Relaxed structures from a DFT study of CH3F adsorbed on bare Cu(111)

They can include metastable forms and reference structures, such as a clean host or a free molecule. Learned potentials proposed many of the starting structures, and made any amorphous part.

A slab (CCu64FH3), relaxed in r2SCAN+rVV10 with the first 32 atoms held:
69
Lattice="10.07 0 0 -5.035 8.7209 0 0 0 23" pbc="T T F"
Cu 0 1.454 5
Cu 2.518 1.454 5
Cu 5.035 1.454 5
Cu 7.553 1.454 5
Cu -1.259 3.634 5
Cu 1.259 3.634 5
Cu 3.776 3.634 5
Cu 6.294 3.634 5
Cu -2.518 5.814 5
Cu 0 5.814 5
Cu 2.518 5.814 5
Cu 5.035 5.814 5
Cu -3.776 7.994 5
Cu -1.259 7.994 5
Cu 1.259 7.994 5
Cu 3.776 7.994 5
Cu 1.259 0.727 7.056
Cu 3.776 0.727 7.056
Cu 6.294 0.727 7.056
Cu 8.811 0.727 7.056
Cu 0 2.907 7.056
Cu 2.518 2.907 7.056
Cu 5.035 2.907 7.056
Cu 7.553 2.907 7.056
Cu -1.259 5.087 7.056
Cu 1.259 5.087 7.056
Cu 3.776 5.087 7.056
Cu 6.294 5.087 7.056
Cu -2.518 7.267 7.056
Cu 0 7.267 7.056
Cu 2.518 7.267 7.056
Cu 5.035 7.267 7.056
Cu 2.48 0.021 9.095
Cu 4.999 0.022 9.097
Cu 7.518 0.021 9.096
Cu 10.034 0.021 9.096
Cu 1.223 2.199 9.092
Cu 3.74 2.201 9.097
Cu 6.258 2.201 9.099
Cu 8.776 2.199 9.094
Cu -0.036 4.388 9.106
Cu 2.483 4.381 9.094
Cu 4.999 4.382 9.098
Cu 7.515 4.382 9.095
Cu -1.29 6.56 9.109
Cu 1.218 6.56 9.108
Cu 3.741 6.563 9.095
Cu 6.257 6.563 9.095
Cu -0.045 1.479 11.127
Cu 2.471 1.48 11.129
Cu 4.989 1.483 11.13
Cu 7.508 1.481 11.13
Cu -1.309 3.653 11.115
Cu 1.22 3.652 11.114
Cu 3.732 3.66 11.13
Cu 6.248 3.66 11.13
Cu -2.571 5.838 11.123
Cu 2.482 5.838 11.12
Cu 4.99 5.841 11.13
Cu -3.822 8.021 11.127
Cu -1.308 8.03 11.122
Cu 1.218 8.03 11.12
Cu 3.733 8.021 11.127
Cu -0.044 5.841 11.166
F -0.001 5.897 13.627
H 0.977 4.161 14.012
H -0.812 4.089 14.067
C 0.069 4.679 14.323
H 0.094 4.91 15.387

A slab (CCu64FH3), relaxed in r2SCAN+rVV10 with the first 32 atoms held:
69
Lattice="10.07 0 0 -5.035 8.7209 0 0 0 23" pbc="T T F"
Cu 0 1.454 5
Cu 2.518 1.454 5
Cu 5.035 1.454 5
Cu 7.553 1.454 5
Cu -1.259 3.634 5
Cu 1.259 3.634 5
Cu 3.776 3.634 5
Cu 6.294 3.634 5
Cu -2.518 5.814 5
Cu 0 5.814 5
Cu 2.518 5.814 5
Cu 5.035 5.814 5
Cu -3.776 7.994 5
Cu -1.259 7.994 5
Cu 1.259 7.994 5
Cu 3.776 7.994 5
Cu 1.259 0.727 7.056
Cu 3.776 0.727 7.056
Cu 6.294 0.727 7.056
Cu 8.811 0.727 7.056
Cu 0 2.907 7.056
Cu 2.518 2.907 7.056
Cu 5.035 2.907 7.056
Cu 7.553 2.907 7.056
Cu -1.259 5.087 7.056
Cu 1.259 5.087 7.056
Cu 3.776 5.087 7.056
Cu 6.294 5.087 7.056
Cu -2.518 7.267 7.056
Cu 0 7.267 7.056
Cu 2.518 7.267 7.056
Cu 5.035 7.267 7.056
Cu 2.479 0.021 9.094
Cu 4.998 0.022 9.094
Cu 7.519 0.022 9.093
Cu 10.034 0.021 9.096
Cu 1.222 2.201 9.095
Cu 3.74 2.201 9.097
Cu 6.257 2.201 9.098
Cu 8.775 2.2 9.096
Cu -0.037 4.386 9.109
Cu 2.482 4.38 9.095
Cu 4.998 4.382 9.097
Cu 7.515 4.381 9.097
Cu -1.291 6.559 9.108
Cu 1.217 6.559 9.106
Cu 3.741 6.563 9.093
Cu 6.257 6.563 9.095
Cu -0.045 1.478 11.127
Cu 2.472 1.48 11.13
Cu 4.989 1.481 11.13
Cu 7.507 1.479 11.13
Cu -1.31 3.652 11.121
Cu 1.219 3.654 11.123
Cu 3.732 3.66 11.129
Cu 6.246 3.659 11.129
Cu -2.573 5.84 11.122
Cu 2.482 5.84 11.116
Cu 4.989 5.841 11.13
Cu -3.822 8.021 11.127
Cu -1.308 8.03 11.118
Cu 1.217 8.03 11.113
Cu 3.731 8.02 11.127
Cu -0.045 5.84 11.166
F -0.079 5.811 13.626
H 0.285 7.764 14.04
H 1.705 6.673 14.064
C 0.653 6.78 14.332
H 0.497 6.6 15.394

A slab (CCu64FH3), relaxed in r2SCAN+rVV10 with the first 32 atoms held:
69
Lattice="10.07 0 0 -5.035 8.7209 0 0 0 23" pbc="T T F"
Cu 0 1.454 5
Cu 2.518 1.454 5
Cu 5.035 1.454 5
Cu 7.553 1.454 5
Cu -1.259 3.634 5
Cu 1.259 3.634 5
Cu 3.776 3.634 5
Cu 6.294 3.634 5
Cu -2.518 5.814 5
Cu 0 5.814 5
Cu 2.518 5.814 5
Cu 5.035 5.814 5
Cu -3.776 7.994 5
Cu -1.259 7.994 5
Cu 1.259 7.994 5
Cu 3.776 7.994 5
Cu 1.259 0.727 7.056
Cu 3.776 0.727 7.056
Cu 6.294 0.727 7.056
Cu 8.811 0.727 7.056
Cu 0 2.907 7.056
Cu 2.518 2.907 7.056
Cu 5.035 2.907 7.056
Cu 7.553 2.907 7.056
Cu -1.259 5.087 7.056
Cu 1.259 5.087 7.056
Cu 3.776 5.087 7.056
Cu 6.294 5.087 7.056
Cu -2.518 7.267 7.056
Cu 0 7.267 7.056
Cu 2.518 7.267 7.056
Cu 5.035 7.267 7.056
Cu 2.481 0.021 9.097
Cu 5 0.021 9.095
Cu 7.515 0.021 9.097
Cu 10.032 0.021 9.095
Cu 1.222 2.201 9.097
Cu 3.74 2.201 9.099
Cu 6.258 2.199 9.096
Cu 8.775 2.198 9.092
Cu -0.035 4.38 9.092
Cu 2.481 4.382 9.097
Cu 4.998 4.381 9.097
Cu 7.515 4.387 9.107
Cu -1.301 6.559 9.107
Cu 1.224 6.563 9.092
Cu 3.739 6.562 9.095
Cu 6.261 6.559 9.109
Cu -0.047 1.48 11.129
Cu 2.471 1.481 11.129
Cu 4.99 1.479 11.13
Cu 7.507 1.479 11.128
Cu -1.298 3.651 11.114
Cu 1.214 3.659 11.128
Cu 3.728 3.659 11.13
Cu 6.244 3.653 11.121
Cu -0.036 5.839 11.115
Cu 2.47 5.84 11.129
Cu 4.979 5.839 11.122
Cu -3.826 8.029 11.122
Cu -1.301 8.027 11.121
Cu 1.213 8.019 11.129
Cu 3.729 8.021 11.127
Cu -2.564 5.839 11.166
F -2.608 5.853 13.627
H -0.615 5.873 14.009
H -1.414 4.27 14.06
C -1.506 5.325 14.32
H -1.695 5.453 15.385

A slab (CCu64FH3), relaxed in r2SCAN+rVV10 with the first 32 atoms held:
69
Lattice="10.07 0 0 -5.035 8.7209 0 0 0 23" pbc="T T F"
Cu 0 1.454 5
Cu 2.518 1.454 5
Cu 5.035 1.454 5
Cu 7.553 1.454 5
Cu -1.259 3.634 5
Cu 1.259 3.634 5
Cu 3.776 3.634 5
Cu 6.294 3.634 5
Cu -2.518 5.814 5
Cu 0 5.814 5
Cu 2.518 5.814 5
Cu 5.035 5.814 5
Cu -3.776 7.994 5
Cu -1.259 7.994 5
Cu 1.259 7.994 5
Cu 3.776 7.994 5
Cu 1.259 0.727 7.056
Cu 3.776 0.727 7.056
Cu 6.294 0.727 7.056
Cu 8.811 0.727 7.056
Cu 0 2.907 7.056
Cu 2.518 2.907 7.056
Cu 5.035 2.907 7.056
Cu 7.553 2.907 7.056
Cu -1.259 5.087 7.056
Cu 1.259 5.087 7.056
Cu 3.776 5.087 7.056
Cu 6.294 5.087 7.056
Cu -2.518 7.267 7.056
Cu 0 7.267 7.056
Cu 2.518 7.267 7.056
Cu 5.035 7.267 7.056
Cu 2.479 0.021 9.092
Cu 4.999 0.022 9.093
Cu 7.519 0.022 9.094
Cu 10.034 0.02 9.097
Cu 1.222 2.2 9.094
Cu 3.74 2.201 9.097
Cu 6.258 2.201 9.098
Cu 8.775 2.2 9.096
Cu -0.036 4.386 9.108
Cu 2.482 4.381 9.096
Cu 4.999 4.382 9.097
Cu 7.516 4.381 9.097
Cu -1.29 6.558 9.107
Cu 1.218 6.558 9.107
Cu 3.741 6.562 9.095
Cu 6.257 6.562 9.094
Cu -0.045 1.478 11.127
Cu 2.472 1.478 11.129
Cu 4.989 1.481 11.129
Cu 7.507 1.479 11.13
Cu -1.31 3.653 11.121
Cu 1.22 3.651 11.12
Cu 3.733 3.659 11.129
Cu 6.247 3.66 11.13
Cu -2.572 5.84 11.121
Cu 2.481 5.84 11.122
Cu 4.99 5.841 11.13
Cu -3.821 8.02 11.127
Cu -1.308 8.029 11.115
Cu 1.217 8.029 11.115
Cu 3.732 8.021 11.128
Cu -0.045 5.839 11.165
F 0.023 5.753 13.62
H 0.012 7.758 13.93
H -1.513 6.892 14.298
C -0.425 6.857 14.364
H -0.095 6.718 15.392

A slab (CCu64FH3), relaxed in rev-vdW-DF2 with the first 32 atoms held:
69
Lattice="10.204 0 0 -5.102 8.8369 0 0 0 23.3059" pbc="T T F"
Cu 0 1.473 5.066
Cu 2.551 1.473 5.066
Cu 5.102 1.473 5.066
Cu 7.653 1.473 5.066
Cu -1.276 3.682 5.066
Cu 1.276 3.682 5.066
Cu 3.826 3.682 5.066
Cu 6.378 3.682 5.066
Cu -2.551 5.891 5.066
Cu 0 5.891 5.066
Cu 2.551 5.891 5.066
Cu 5.102 5.891 5.066
Cu -3.826 8.1 5.066
Cu -1.276 8.1 5.066
Cu 1.276 8.1 5.066
Cu 3.826 8.1 5.066
Cu 1.276 0.737 7.15
Cu 3.826 0.737 7.15
Cu 6.378 0.737 7.15
Cu 8.928 0.737 7.15
Cu 0 2.946 7.15
Cu 2.551 2.946 7.15
Cu 5.102 2.946 7.15
Cu 7.653 2.946 7.15
Cu -1.276 5.155 7.15
Cu 1.276 5.155 7.15
Cu 3.826 5.155 7.15
Cu 6.378 5.155 7.15
Cu -2.551 7.364 7.15
Cu 0 7.364 7.15
Cu 2.552 7.364 7.15
Cu 5.102 7.364 7.15
Cu 2.518 0.02 9.216
Cu 5.07 0.02 9.214
Cu 7.62 0.019 9.216
Cu 10.17 0.019 9.214
Cu 1.242 2.228 9.216
Cu 3.794 2.228 9.217
Cu 6.345 2.228 9.215
Cu 8.895 2.227 9.213
Cu -0.032 4.437 9.212
Cu 2.518 4.438 9.216
Cu 5.069 4.437 9.216
Cu 7.619 4.441 9.222
Cu -1.312 6.646 9.221
Cu 1.244 6.648 9.212
Cu 3.793 6.648 9.215
Cu 6.347 6.646 9.224
Cu -0.041 1.497 11.277
Cu 2.511 1.498 11.277
Cu 5.063 1.496 11.278
Cu 7.614 1.496 11.277
Cu -1.311 3.7 11.266
Cu 1.236 3.705 11.277
Cu 3.785 3.705 11.278
Cu 6.336 3.701 11.273
Cu -2.591 5.915 11.298
Cu -0.033 5.914 11.264
Cu 2.51 5.915 11.278
Cu 5.055 5.914 11.272
Cu -3.869 8.13 11.272
Cu -1.312 8.128 11.271
Cu 1.236 8.123 11.277
Cu 3.785 8.125 11.276
F -2.638 5.97 13.993
H -0.627 5.961 14.346
H -1.456 4.36 14.413
C -1.53 5.426 14.671
H -1.695 5.557 15.749

A slab (CCu64FH3), relaxed in vdW-DF2 with the first 32 atoms held:
69
Lattice="10.6168 0 0 -5.3084 9.1944 0 0 0 24.2489" pbc="T T F"
Cu 0 1.533 5.271
Cu 2.655 1.533 5.271
Cu 5.308 1.533 5.271
Cu 7.963 1.533 5.271
Cu -1.327 3.831 5.271
Cu 1.327 3.831 5.271
Cu 3.981 3.831 5.271
Cu 6.636 3.831 5.271
Cu -2.655 6.13 5.271
Cu 0 6.13 5.271
Cu 2.655 6.13 5.271
Cu 5.308 6.13 5.271
Cu -3.981 8.428 5.271
Cu -1.327 8.428 5.271
Cu 1.327 8.428 5.271
Cu 3.981 8.428 5.271
Cu 1.327 0.766 7.439
Cu 3.981 0.766 7.439
Cu 6.636 0.766 7.439
Cu 9.289 0.766 7.439
Cu 0 3.065 7.439
Cu 2.655 3.065 7.439
Cu 5.308 3.065 7.439
Cu 7.963 3.065 7.439
Cu -1.327 5.363 7.439
Cu 1.327 5.363 7.439
Cu 3.981 5.363 7.439
Cu 6.636 5.363 7.439
Cu -2.655 7.662 7.439
Cu 0 7.662 7.439
Cu 2.655 7.662 7.439
Cu 5.308 7.662 7.439
Cu 2.632 0.013 9.588
Cu 5.287 0.013 9.586
Cu 7.94 0.013 9.588
Cu 10.593 0.013 9.586
Cu 1.304 2.311 9.588
Cu 3.959 2.312 9.589
Cu 6.614 2.31 9.586
Cu 9.267 2.309 9.584
Cu -0.021 4.609 9.583
Cu 2.632 4.61 9.588
Cu 5.285 4.61 9.588
Cu 7.939 4.614 9.593
Cu -1.353 6.908 9.593
Cu 1.307 6.91 9.583
Cu 3.958 6.91 9.587
Cu 6.615 6.908 9.596
Cu -0.023 1.546 11.744
Cu 2.631 1.547 11.743
Cu 5.287 1.545 11.743
Cu 7.941 1.545 11.743
Cu -1.345 3.838 11.729
Cu 1.305 3.844 11.743
Cu 3.958 3.844 11.743
Cu 6.611 3.839 11.736
Cu -0.014 6.141 11.729
Cu 2.631 6.143 11.744
Cu 5.279 6.142 11.738
Cu -4.007 8.447 11.737
Cu -1.346 8.445 11.736
Cu 1.305 8.44 11.743
Cu 3.958 8.442 11.742
Cu -2.677 6.142 11.758
F -2.721 6.176 14.581
H -1.632 4.487 14.988
H -0.722 6.033 15.012
C -1.649 5.534 15.289
H -1.853 5.638 16.353
